Relaxed structures: CsVSSe2

Films of CsVSSe2 were cut with (010) or (100) faces. Each has the bulk's composition, and bare surfaces. Indices refer to the conventional cell of the ordered crystal (P-1). The in-plane lattice was held at the bulk's, and all atoms relaxed.

CsVSSe2 (P-1), spin-polarized, relaxed in PBEsol:
{"group": "P-1", "cell": {"a": 5.875, "b": 7.312, "c": 7.783, "alpha": 65.04, "beta": 68.93, "gamma": 74.47}, "sites": [["Cs", "2i", 0.2617, 0.8178, 0.8759], ["S", "2i", 0.178, 0.4139, 0.3163], ["Se", "2i", 0.1923, 0.9241, 0.4046], ["Se", "2i", 0.3792, 0.348, 0.7598], ["V", "2i", 0.2114, 0.5597, 0.501]]}

The (010) surface of CsVSSe2 (P-1), 13.1 Å film, spin-polarized, relaxed in r2SCAN:
20
Lattice="6.0772 -0.0364 0 -2.9297 7.4408 0 0 0 25.122" pbc="T T F"
Se -0.476 5.392 6.476
Cs 0.689 1.712 7.076
Se 1.031 6.588 7.894
S 3.234 3.57 8.587
V -1.191 5.19 8.759
V 2.079 5.133 9.634
S -2.323 6.86 9.629
Se 0.102 3.692 10.113
Cs 3.094 1.193 11.334
Se 1.845 5.442 12.075
Se -2.763 7.171 13.047
Cs -1.083 3.979 13.788
Se 1.909 1.481 15.009
V 6.01 0.003 15.488
S 1.404 5.753 15.493
V 3.203 -0.018 16.363
S 4.855 1.566 16.535
Se -1.949 6.025 17.228
Cs 1.323 3.46 18.046
Se -0.442 7.222 18.646

The (010) surface of CsVSSe2 (P-1), 13.1 Å film, spin-polarized, relaxed in PBEsol:
20
Lattice="5.8747 -0.0044 0 -2.7938 7.2695 0 0 0 25.122" pbc="T T F"
Se -0.487 5.189 6.661
Cs 0.709 1.431 7.279
Se 1.04 6.471 8.199
S 3.204 3.345 8.69
V -1.044 4.834 8.908
V 2.157 5.03 9.653
S -2.019 6.522 9.865
Se 0.291 3.431 10.242
Cs 3.065 1.175 11.404
Se 1.809 5.29 12.05
Se -2.632 7.054 13.072
Cs -1.094 3.899 13.718
Se 1.68 1.643 14.88
S 1.196 5.822 15.257
V 5.689 0.04 15.469
V 3.015 0.24 16.214
S 4.642 1.725 16.432
Se -1.863 5.873 16.923
Cs 1.262 3.643 17.843
Se -0.336 7.155 18.461

The (100) surface of CsVSSe2 (P-1), 10.9 Å film, spin-polarized, relaxed in r2SCAN:
20
Lattice="7.9965 -0.1168 0 -3.2496 6.7826 0 0 0 22.5458" pbc="T T F"
Se 2.878 4.468 6.446
Cs 4.977 1.434 6.529
Se 1.502 1.005 7.363
S -0.672 4.164 7.437
V 1.341 3.356 7.634
Se 2.602 0.214 9.514
V -0.341 4.581 9.713
Cs 3.705 6.479 9.719
S 1.727 3.631 9.753
Se 5.899 3.194 10.636
Se 0.353 5.746 11.91
Cs 2.547 2.461 12.826
V -1.403 4.475 12.833
S 4.526 5.309 12.793
Se 6.9 1.944 13.031
V 4.911 5.584 14.912
S -1.072 4.893 15.109
Se 0.003 1.27 15.183
Cs 4.524 0.723 16.016
Se 3.374 4.472 16.1

The (100) surface of CsVSSe2 (P-1), 10.9 Å film, spin-polarized, relaxed in PBEsol:
20
Lattice="7.7879 -0.0135 0 -3.0793 6.6324 0 0 0 22.5458" pbc="T T F"
Se 2.801 4.54 6.499
Cs 4.882 1.591 6.571
Se 1.481 1.066 7.399
S -0.702 4.178 7.545
V 1.304 3.383 7.691
Se 2.588 0.252 9.565
Cs 3.693 6.41 9.702
S 1.771 3.611 9.788
V -0.274 4.539 9.764
Se 5.742 3.265 10.578
Se 0.462 5.611 11.968
Cs 2.511 2.465 12.844
V -1.311 4.35 12.782
S 4.433 5.265 12.758
Se 6.695 1.991 12.981
V 4.9 5.492 14.855
S -0.883 4.711 15
Se 0.015 1.191 15.147
Cs 4.402 0.652 15.974
Se 3.403 4.335 16.047
